Relaxed crystal structures

Co7Ge (Pmm2), relaxed in r2SCAN:
{"group": "Pmm2", "cell": {"a": 4.069, "b": 4.979, "c": 4.346}, "sites": [["Co", "1a", 0, 0, 0], ["Co", "1b", 0, 0.5, -0.0079], ["Co", "1c", 0.5, 0, 0.6666], ["Co", "2g", 0, 0.248, 0.4938], ["Co", "2h", 0.5, 0.2456, 0.1666], ["Ge", "1d", 0.5, 0.5, 0.6674]]}
